Relaxed structures: Rh2Ge on GaAs(001)

The contact is strained to fit the semiconductor's face, in one or more orientations, and the learned potential PET-MAD chose the terminations. DFT then relaxed each cell, with the semiconductor's middle held.

A periodic cell with two interfaces (As36Ga33Ge24Rh49), relaxed in r2SCAN:
142
Lattice="8.0194 0 0 0 8.0194 0 -2.7814 -2.0016 40.4199" pbc="T T T"
As 0 2.005 0
As 4.01 2.005 0
As 0 6.015 0
As 4.01 6.015 0
Ga 2.005 2.005 1.418
Ga 6.015 2.005 1.418
Ga 2.005 6.015 1.418
Ga 6.015 6.015 1.418
As 2.005 0 2.835
As 6.015 0 2.835
As 2.005 4.01 2.835
As 6.015 4.01 2.835
Ga 0 0 4.253
Ga 4.01 0 4.253
Ga 0 4.01 4.253
Ga 4.01 4.01 4.253
As 0.02 2.005 5.694
As 3.977 2.005 5.659
As 0.02 6.015 5.694
As 3.976 6.015 5.659
Ga 5.985 2.005 7.045
Ga 5.985 6.015 7.044
Ga 2.02 2.006 7.164
Ga 2.019 6.016 7.164
As 5.923 0 8.439
As 5.923 4.011 8.439
As 2.111 0.001 8.634
As 2.111 4.011 8.634
Ga -0.067 0.001 9.78
Ga -0.067 4.011 9.78
Ga 4.185 -0.002 10.27
Ga 4.185 4.009 10.27
As 6.856 2.006 11.278
As 6.857 6.016 11.283
As 2.178 2.003 11.372
As 2.179 6.013 11.37
Rh 4.515 2.002 11.923
Rh 4.514 6.012 11.926
Rh -0.265 0.003 12.296
Rh -0.264 4.01 12.296
Rh 2.603 -0.003 12.903
Rh 2.603 4.008 12.903
Ge 5.139 0 13.398
Ge 5.139 4.007 13.398
Ge 1.279 2.003 13.881
Rh 6.616 2.004 13.914
Ge 1.279 6.013 13.879
Rh 6.612 6.014 13.913
Rh 3.699 2.003 14.672
Rh 3.703 6.013 14.674
Rh 0.437 -0.003 14.971
Rh 0.437 4.008 14.97
Rh 5.522 -0.002 15.797
Rh 5.522 4.008 15.797
Ge 2.952 0.001 16.01
Ge 2.952 4.004 16.009
Ge -1.094 2.003 16.382
Ge -1.096 6.012 16.382
Rh 1.533 2.002 16.607
Rh 1.542 6.012 16.602
Rh 4.407 2.003 17.388
Rh 4.407 6.012 17.383
Rh -0.275 -0.007 17.618
Rh -0.275 4.012 17.618
Rh 2.624 -0.006 18.458
Rh 2.624 4.009 18.458
Ge 5.235 -0.003 18.634
Ge 5.235 4.008 18.634
Ge 1.219 2.002 19.047
Ge 1.205 6.012 19.036
Rh 6.63 2.002 19.237
Rh 6.619 6.012 19.253
Rh 3.755 2.002 20.042
Rh 3.749 6.012 20.032
Rh 0.393 -0.007 20.267
Rh 0.393 4.011 20.267
Rh 5.517 -0.009 21.083
Rh 5.518 4.013 21.083
Ge 2.931 -0.007 21.277
Ge 2.931 4.011 21.277
Ge -1.116 2.002 21.675
Ge -1.104 6.011 21.701
Rh 1.515 2.002 21.84
Rh 1.508 6.011 21.867
Rh 4.424 2.002 22.71
Rh 4.404 6.012 22.714
Rh -0.271 0.02 22.915
Rh -0.271 3.983 22.915
Rh 2.602 0.021 23.724
Rh 2.601 3.983 23.723
Ge 5.202 -0.008 23.986
Ge 5.201 4.012 23.987
Ge 1.171 2.001 24.278
Ge 1.188 6.011 24.283
Rh -1.374 6.011 24.44
Rh -1.373 2.002 24.526
Rh 3.732 2.003 25.37
Rh 3.596 6.012 25.388
Rh 0.383 -0.018 25.625
Rh 0.382 4.02 25.625
Rh 5.628 -0.188 26.423
Ge 2.746 0.083 26.401
Ge 2.744 3.922 26.4
Rh 5.626 4.191 26.424
Ge -0.766 6.011 26.819
Ge -1.051 2.001 26.946
Rh 1.326 2.002 27.433
Rh 1.591 6.012 27.47
Ga 4.309 6.011 27.82
Rh 4.757 2 27.876
As 1.281 0.014 28.967
As 1.281 3.99 28.967
As 5.245 0.036 29.091
As 5.245 3.965 29.09
Ga -0.704 -0.025 30.43
Ga -0.704 4.03 30.43
Ga 3.19 0.018 30.497
Ga 3.19 3.989 30.496
As -0.755 2.003 31.848
As 3.241 2.004 31.936
As -0.749 6.013 31.882
As 3.233 6.013 31.902
Ga 1.222 2.006 33.322
Ga 5.272 2.005 33.31
Ga 1.237 6.015 33.329
Ga 5.252 6.015 33.305
As 1.225 0.002 34.746
As 5.246 -0.001 34.735
As 1.225 4.01 34.746
As 5.246 4.012 34.735
Ga -0.777 0.003 36.167
Ga 3.233 0.003 36.167
Ga -0.777 4.013 36.167
Ga 3.233 4.013 36.167
As -0.777 2.008 37.585
As 3.233 2.008 37.585
As -0.777 6.018 37.585
As 3.233 6.018 37.585
Ga 1.228 2.008 39.002
Ga 5.238 2.008 39.002
Ga 1.228 6.018 39.002
Ga 5.238 6.018 39.002

A periodic cell with two interfaces (As54Ga49Ge32Rh72), relaxed in r2SCAN:
207
Lattice="4.0097 4.0097 0 -12.0291 12.0291 0 4.8653 -5.262 39.2143" pbc="T T T"
As 0 2.005 0
As -4.01 6.015 0
As 0 6.015 0
As -8.019 10.024 0
As -4.01 10.024 0
As -8.019 14.034 0
Ga -2.005 2.005 1.418
Ga 2.005 2.005 1.418
Ga -6.015 6.015 1.418
Ga -2.005 6.015 1.418
Ga -10.024 10.024 1.418
Ga -6.015 10.024 1.418
As -2.005 4.01 2.835
As 2.005 4.01 2.835
As -6.015 8.019 2.835
As -2.005 8.019 2.835
As -10.024 12.029 2.835
As -6.015 12.029 2.835
Ga 0 0 4.253
Ga -4.01 4.01 4.253
Ga 0 4.01 4.253
Ga -8.019 8.019 4.253
Ga -4.01 8.019 4.253
Ga -8.019 12.029 4.253
As -3.957 6.001 5.601
As -4.057 10.033 5.63
As 0.041 1.997 5.746
As 0.063 6.001 5.657
As -8.087 10.033 5.697
As -8.071 14.044 5.737
Ga -5.999 5.963 6.886
Ga -1.953 5.937 6.998
Ga -6.059 10.059 7.064
Ga -1.982 1.972 7.151
Ga -10.092 10.124 7.178
Ga 2.006 1.999 7.31
As -5.855 7.932 8.285
As -1.972 7.993 8.276
As -1.979 4.037 8.532
As -6.166 12.069 8.521
As 1.966 4.079 8.737
As 1.943 -0.046 8.822
Ga -7.933 7.869 9.399
Ga -4.086 4.063 9.806
Ga -3.879 7.844 9.787
Ga -0.097 3.921 10.223
Ga -0.133 0.384 10.408
Ga -8.121 12.102 10.439
As -4.257 9.885 11.059
Rh -5.664 12.088 11.13
As -5.121 6.043 11.432
As -7.434 9.302 11.443
As -2.345 2.434 11.531
As -2.361 6.557 11.54
As 2.401 1.772 11.581
Rh 0.149 2.317 12.048
Rh -0.43 7.757 12.219
Ga -10.132 10.157 12.257
Rh -1.55 4.575 12.461
Rh -5.498 8.439 12.56
Rh 2.934 3.794 12.748
Rh -7.738 11.251 12.794
Rh -2.867 9.93 13.021
Rh 1.685 0.248 13.46
Rh -3.9 6.176 13.53
Rh -8.16 8.468 13.619
Ge 0.474 4.361 13.796
Rh -2.006 2.251 13.859
Ge -5.553 10.553 13.907
Ge 3.637 1.674 13.985
Ge -2.257 7.803 14.05
Ge -0.16 1.136 14.88
Ge -3.004 4.332 14.87
Rh -0.544 6.376 14.915
Ge -6.193 7.299 14.925
Ge -9.042 10.481 14.882
Rh -6.569 12.542 15.025
Rh 1.704 2.728 15.06
Rh -4.281 8.76 15.091
Rh 4.499 3.014 15.91
Rh -0.81 3.73 15.947
Rh -1.507 9.081 15.942
Rh -6.849 9.749 15.894
Rh 2.93 0.49 16.286
Rh -3.053 6.454 16.285
Rh -4.31 11.297 16.28
Rh 1.696 5.234 16.383
Rh 0.443 1.506 17.257
Rh -3.326 3.737 17.255
Rh -5.56 7.513 17.304
Rh -9.323 9.766 17.251
Ge 2.359 3.061 17.401
Ge -0.87 5.838 17.351
Ge -3.628 9.079 17.412
Ge -6.885 11.845 17.366
Ge 1.692 -0.293 18.365
Ge -1.548 2.512 18.41
Ge -4.301 5.72 18.406
Ge -7.55 8.494 18.384
Rh 4.138 1.786 18.488
Rh -1.855 7.81 18.533
Rh -5.628 10.067 18.508
Rh 0.359 4.062 18.558
Rh 3.898 -0.956 19.439
Rh 3.107 4.333 19.436
Rh -2.117 5.091 19.466
Rh -2.879 10.299 19.473
Rh 1.604 1.816 19.806
Rh -5.636 12.581 19.808
Rh 0.374 6.6 19.871
Rh -4.377 7.801 19.867
Rh 1.366 -0.928 20.7
Ge 3.826 1.143 20.849
Rh -0.915 2.848 20.784
Rh -4.646 5.069 20.788
Rh -6.888 8.805 20.754
Ge 1.017 4.418 20.923
Ge -2.195 7.161 20.927
Ge -4.977 10.37 20.887
Ge 3.156 -2.214 21.832
Ge 0.359 1.061 21.851
Ge -5.649 7.038 21.945
Rh 2.825 3.129 21.962
Ge -2.86 3.853 21.999
Rh -6.946 11.376 22.005
Rh -0.952 5.385 22.084
Rh -3.199 9.135 22.066
Rh 2.577 0.369 22.881
Rh 1.778 5.68 23.024
Rh -3.467 6.389 23.007
Rh -4.227 11.615 22.954
Rh 5.086 1.891 23.253
Rh 0.35 3.149 23.358
Rh -0.948 7.879 23.401
Rh -5.744 9.123 23.388
Rh 3.769 -1.941 24.186
Rh 0.085 0.389 24.166
Ge 2.592 2.505 24.314
Rh -6.003 6.451 24.335
Ge 5.747 -0.395 24.369
Ge -3.554 8.554 24.436
Rh -2.223 4.191 24.458
Ge -0.289 5.72 24.476
Ge 1.909 -0.867 25.336
Rh 3.775 0.613 25.364
Ge -0.882 2.431 25.393
Ge -4.327 5.124 25.401
Ge -7.119 8.365 25.472
Rh 1.666 4.554 25.601
Rh -2.403 6.735 25.598
Rh -4.566 10.494 25.651
Rh 1.24 1.697 26.255
Rh 6.381 0.986 26.534
Rh -4.881 7.909 26.644
Rh 3.992 2.954 26.708
Rh 4.842 -1.621 26.876
Rh -0.702 4.818 26.876
Rh -2.115 9.231 27.136
Rh -3.254 4.659 27.543
As 1.101 6.283 27.539
As 4.326 0.733 27.706
As 1.161 3.528 27.757
As -2.996 7.14 27.904
Ga -5.093 9.996 28.094
As 0.731 0.536 28.304
As -6.305 7.272 28.47
Ga 3.487 -2.861 28.758
Ga -1.455 4.71 29.273
Ga -0.911 8.603 29.307
Ga 2.636 4.919 29.408
Ga 2.77 0.748 29.642
As -5.098 10.997 30.403
As 2.933 -1.365 30.738
As -5.171 6.656 30.658
As 2.857 2.846 30.842
As -1.125 6.662 30.755
As -1.178 2.836 30.858
Ga 5.004 -1.288 32.013
Ga -3.203 10.76 31.999
Ga -3.146 6.82 32.111
Ga 0.862 2.749 32.217
Ga 4.916 2.69 32.163
Ga 0.826 6.777 32.219
As 4.887 -3.281 33.495
As 4.882 0.679 33.537
As -3.169 8.809 33.528
As 0.863 0.714 33.564
As -3.178 4.807 33.557
As 0.855 4.765 33.596
Ga 2.86 0.753 34.961
Ga 6.87 0.753 34.961
Ga -1.149 4.762 34.961
Ga 2.86 4.762 34.961
Ga -5.159 8.772 34.961
Ga -1.149 8.772 34.961
As 2.86 -1.252 36.379
As 6.87 -1.252 36.379
As -1.149 2.757 36.379
As 2.86 2.757 36.379
As -5.159 6.767 36.379
As -1.149 6.767 36.379
Ga 4.865 -1.252 37.797
Ga 0.856 2.757 37.797
Ga 4.865 2.757 37.797
Ga -3.154 6.767 37.797
Ga 0.856 6.767 37.797
Ga -3.154 10.777 37.797

A periodic cell with two interfaces (As30Ga31Ge21Rh44), relaxed in r2SCAN:
126
Lattice="4.0097 4.0097 0 -8.0194 8.0194 0 -5.5629 1.4155 35.7799" pbc="T T T"
As 0 2.005 0
As -4.01 6.015 0
As 0 6.015 0
As -4.01 10.024 0
Ga -2.005 2.005 1.418
Ga -6.015 6.015 1.418
Ga -2.005 6.015 1.418
Ga -6.015 10.024 1.418
As -2.005 4.01 2.835
As 2.005 4.01 2.835
As -6.015 8.019 2.835
As -2.005 8.019 2.835
Ga -4.01 4.01 4.253
Ga 0 4.01 4.253
Ga -8.019 8.019 4.253
Ga -4.01 8.019 4.253
As -4.054 6.019 5.621
As 0.014 2.003 5.662
As 0.04 6.01 5.689
As -4.048 10.034 5.684
Ga -2.045 6.102 6.979
Ga -1.935 1.908 7.138
Ga -6.027 6.079 7.075
Ga -6.061 10.009 7.165
As -2.076 4.066 8.303
As -2.193 8.078 8.453
As -6.026 8.005 8.59
As -5.691 11.949 8.649
Ga -4.148 4.029 9.681
Ga -0.236 4.498 9.81
Rh -7.785 7.248 10.123
Ga -4.09 8.554 10.125
Rh -6.235 11.906 11.083
Rh -0.176 6.307 11.474
As -5.945 6.61 11.504
Ga -8.222 9.335 11.521
As -2.21 3.672 11.572
Rh -4.249 5.013 12.036
Ge -4.795 10.288 12.363
Rh -4.333 7.91 12.63
Ge -2.003 7.4 12.652
Ge 0.66 4.737 12.999
Rh -7.102 10.339 13.367
Rh -1.776 4.968 13.473
Rh -6.439 5.802 13.738
Rh -9.102 8.363 13.932
Rh -3.754 3.039 14.179
Ge -6.719 8.073 14.619
Ge -4.144 5.428 14.717
Ge -1.403 2.681 14.816
Rh -4.896 9.774 14.941
Rh -2.434 7.217 15.06
Rh 0.321 4.46 15.308
Rh -5.037 7.192 16.09
Rh -7.59 9.785 16.1
Rh -2.323 4.545 16.191
Ge -0.615 6.327 16.535
Ge -5.84 11.51 16.476
Ge -3.3 8.904 16.552
Rh -2.179 1.941 17.177
Rh -4.903 4.666 17.16
Rh -7.55 7.257 17.163
Rh -0.222 3.961 17.996
Rh -2.853 6.625 17.969
Rh -5.529 9.31 17.984
Ge -5.213 6.917 18.588
Ge -7.953 9.628 18.58
Ge -2.561 4.248 18.67
Rh -4.297 2.535 19.025
Rh -6.944 5.164 19.01
Rh -9.675 7.891 18.968
Rh -7.047 7.795 19.899
Rh -4.332 5.153 20.049
Rh -1.731 2.44 20.091
Ge 0.548 4.715 20.407
Ge -2.102 7.363 20.421
Ge -4.764 10.107 20.372
Rh -7.117 10.333 20.943
Rh -4.531 7.774 21.044
Rh -1.778 4.984 21.212
Rh -6.514 5.791 21.741
Rh -9.029 8.407 21.865
Rh -3.824 3.068 21.964
Ge -6.711 8.277 22.351
Ge -4.106 5.372 22.497
Ge -9.496 10.692 22.577
Rh -2.56 7.242 22.891
Rh -7.546 12.038 22.944
Rh -5.092 9.953 23.071
Ge -0.938 5.732 23.661
Rh -5.175 7.152 23.838
Ge -6.841 5.387 24.069
Ge -9.621 8.014 24.334
Rh -7.803 9.685 24.562
Rh -2.782 2.216 24.69
Rh -2.936 5.138 24.871
Ga -5.566 9.032 25.422
Ga -8.912 11.715 25.501
Ga -4.717 3.483 25.744
Rh -7.883 6.986 25.666
Rh -3.38 7.798 25.838
Rh -5.37 5.744 26.293
As -7.719 9.046 27.017
As -11.649 9.317 27.024
As -3.185 5.843 27.133
As -7.636 5.483 27.528
Ga -9.682 9.364 28.533
Ga -5.795 9.399 28.68
Ga -1.38 5.446 28.756
Ga -5.485 5.467 28.757
As -9.576 11.383 30.038
As -5.542 3.444 30.125
As -9.61 7.429 30.071
As -5.56 7.449 30.152
Ga -3.558 3.42 31.527
Ga -7.568 7.43 31.527
Ga -3.558 7.43 31.527
Ga -7.568 11.44 31.527
As -7.568 5.425 32.945
As -3.558 5.425 32.945
As -11.578 9.435 32.945
As -7.568 9.435 32.945
Ga -5.563 5.425 34.362
Ga -1.553 5.425 34.362
Ga -9.573 9.435 34.362
Ga -5.563 9.435 34.362

A periodic cell with two interfaces (As42Ga47Ge38Rh81), relaxed in r2SCAN:
208
Lattice="4.0097 4.0097 0 -12.0291 12.0291 0 2.3379 -1.1762 38.4308" pbc="T T T"
As 0 2.005 0
As -4.01 6.015 0
As 0 6.015 0
As -8.019 10.024 0
As -4.01 10.024 0
As -8.019 14.034 0
Ga 2.005 2.005 1.418
Ga -2.005 6.015 1.418
Ga 2.005 6.015 1.418
Ga -6.015 10.024 1.418
Ga -2.005 10.024 1.418
Ga -6.015 14.034 1.418
As -2.005 4.01 2.835
As 2.005 4.01 2.835
As -6.015 8.019 2.835
As -2.005 8.019 2.835
As -10.024 12.029 2.835
As -6.015 12.029 2.835
Ga 0 4.01 4.253
Ga 4.01 4.01 4.253
Ga -4.01 8.019 4.253
Ga 0 8.019 4.253
Ga -8.019 12.029 4.253
Ga -4.01 12.029 4.253
As -8.078 14.052 5.59
As 0.043 1.989 5.679
As -0.102 6.035 5.665
As -8.009 10.027 5.655
As -3.938 10.014 5.695
As -4.028 5.979 5.765
Ga 1.949 6.037 6.922
Ga -6.095 14.112 6.95
Ga -5.958 9.96 7.059
Ga 2.064 1.965 7.152
Ga -2.024 5.959 7.248
Ga -1.997 10.088 7.299
As -6.173 12.079 8.25
As 2.119 4.079 8.351
As -1.724 3.785 8.618
As -2.442 7.969 8.635
As -9.698 11.963 8.587
As -6.002 8.149 8.746
Ga 0.141 7.821 9.628
Ga -8.699 9.427 9.575
Ga -0.15 0.943 9.723
Rh -1.379 5.876 9.951
Rh -7.745 11.699 10.036
Rh 1.689 2.518 10.239
Rh -4.219 8.576 10.261
Ga 0.96 4.983 10.789
Rh -1.163 2.957 10.948
Ge -7.995 14.049 10.878
Rh -6.963 8.638 11.007
Ge -4.731 10.883 10.998
Rh -10.354 11.783 10.965
Rh -3.984 5.777 11.186
Ga -1.881 8.175 11.222
Rh -5.952 12.939 11.904
Rh 3.068 4.115 12.108
Rh 0.157 6.987 12.122
Ge -8.218 10.689 12.304
Ge 0.742 1.857 12.384
Ge -2.093 4.833 12.356
Ge -5.053 7.699 12.402
Rh -2.875 10.084 12.402
Rh -8.797 13.248 12.984
Rh 0.33 4.275 13.093
Rh -5.748 10.221 13.056
Rh -2.712 7.249 13.277
Rh -7.838 8.371 13.693
Rh -10.718 11.18 13.682
Rh -1.648 2.291 13.767
Rh -4.624 5.157 13.863
Ge -6.207 12.792 14.42
Ge 2.839 3.776 14.513
Ge -0.09 6.766 14.569
Rh 1.113 2.025 14.748
Ge -3.204 9.611 14.702
Rh -7.95 11.108 14.67
Rh -1.847 5.025 14.784
Rh -5.07 7.968 14.776
Rh -5.127 10.807 15.722
Rh -8.175 13.811 15.717
Rh 0.905 4.81 15.791
Rh -2.042 7.755 15.892
Ge -6.954 9.123 15.874
Ge -9.929 12.052 15.862
Ge -0.832 3.047 15.98
Ge -3.842 6.068 15.978
Rh -5.368 13.602 16.584
Rh 3.667 4.564 16.675
Rh 0.729 7.584 16.737
Rh -2.33 10.538 16.759
Rh 1.677 2.584 17.435
Rh -4.342 8.572 17.416
Rh -7.345 11.603 17.376
Rh -1.285 5.551 17.512
Ge -4.845 11.062 18.112
Ge -7.87 14.105 18.107
Ge 1.167 5.065 18.199
Ge -1.811 8.073 18.256
Rh -7.128 8.8 18.262
Rh -10.13 11.821 18.271
Rh -1.093 2.776 18.386
Rh -4.079 5.797 18.371
Rh -5.906 13.033 19.298
Rh 3.116 4.007 19.409
Rh -2.913 10.008 19.416
Rh 0.145 7.034 19.46
Ge -5.186 7.738 19.542
Ge -8.182 10.758 19.502
Ge 0.862 1.728 19.572
Ge -2.127 4.743 19.665
Rh -5.7 10.228 20.222
Rh -8.687 13.253 20.239
Rh 0.334 4.257 20.343
Rh -2.652 7.201 20.343
Rh -3.695 12.267 20.983
Rh -6.664 15.258 20.961
Rh 2.365 6.242 21.129
Rh -0.653 9.254 21.092
Ge -6.159 12.771 21.686
Ge 2.852 3.813 21.819
Ge -3.125 9.729 21.79
Ge -0.084 6.765 21.877
Rh -4.883 8.026 21.914
Rh -7.873 11.048 21.886
Rh 1.136 2.047 21.964
Rh -1.864 5.011 22.074
Rh 3.921 1.838 22.912
Rh -5.12 10.769 22.896
Rh -2.075 7.75 23.011
Rh 0.884 4.806 23.109
Ge -6.867 9.048 23.115
Ge -9.826 12.093 23.061
Ge -3.843 6.062 23.239
Ge -0.851 3.062 23.303
Rh -5.342 13.551 23.821
Rh -2.274 10.56 23.897
Rh 3.646 4.685 23.99
Rh 0.698 7.555 24.128
Rh 1.798 2.639 24.622
Rh -4.306 8.615 24.621
Rh -7.332 11.581 24.607
Rh -1.281 5.647 24.838
Ge 4.202 2.04 25.284
Ge -4.934 11.026 25.276
Rh 1.918 -0.283 25.407
Ge -1.773 8.091 25.352
Ge 1.132 5.184 25.509
Rh -7.234 8.746 25.494
Rh -4.085 5.791 25.686
Rh -1.045 2.968 25.84
Ge 0.885 1.621 26.504
Rh -2.866 10.145 26.646
Rh -5.886 13.023 26.597
Ge -5.152 7.848 26.695
Ge -8.211 10.812 26.737
Rh 3.075 4.047 26.766
Ge -2.014 5.056 27.06
Rh 0.293 7.313 27.165
Rh 3.201 1.214 27.405
Rh -2.702 7.445 27.515
Rh -5.793 10.115 27.451
Rh 0.261 4.653 27.996
Ga -3.975 12.026 27.957
Ga 2.422 6.032 28.081
Ga -0.956 9.217 28.139
Ga -3.917 9.142 28.829
Ga -6.764 12.697 28.863
As 3.749 3.006 28.973
Rh -9.679 10.853 28.983
Ga 1.429 1.026 29.099
As 0.168 6.571 29.565
As -7.23 10.501 29.658
As 0.134 3.001 29.823
As -3.805 6.714 29.82
As -3.68 11.052 30.247
Ga 2.337 2.929 31.17
Ga -1.75 6.73 31.203
Ga 2.107 6.827 31.237
Ga -9.6 10.849 31.323
Ga -5.621 6.884 31.458
Ga -5.701 10.878 31.532
As 2.363 0.885 32.684
As -1.696 4.8 32.726
As 2.333 4.852 32.702
As -1.669 8.771 32.708
As -5.697 12.922 32.821
As -5.665 8.859 32.862
Ga 0.333 0.829 34.178
Ga -3.677 4.838 34.178
Ga 0.333 4.838 34.178
Ga -7.686 8.848 34.178
Ga -3.677 8.848 34.178
Ga -7.686 12.858 34.178
As 0.333 2.833 35.595
As 4.343 2.833 35.595
As -3.677 6.843 35.595
As 0.333 6.843 35.595
As -7.686 10.853 35.595
As -3.677 10.853 35.595
Ga -1.672 2.833 37.013
Ga 2.338 2.833 37.013
Ga -5.682 6.843 37.013
Ga -1.672 6.843 37.013
Ga -9.691 10.853 37.013
Ga -5.682 10.853 37.013
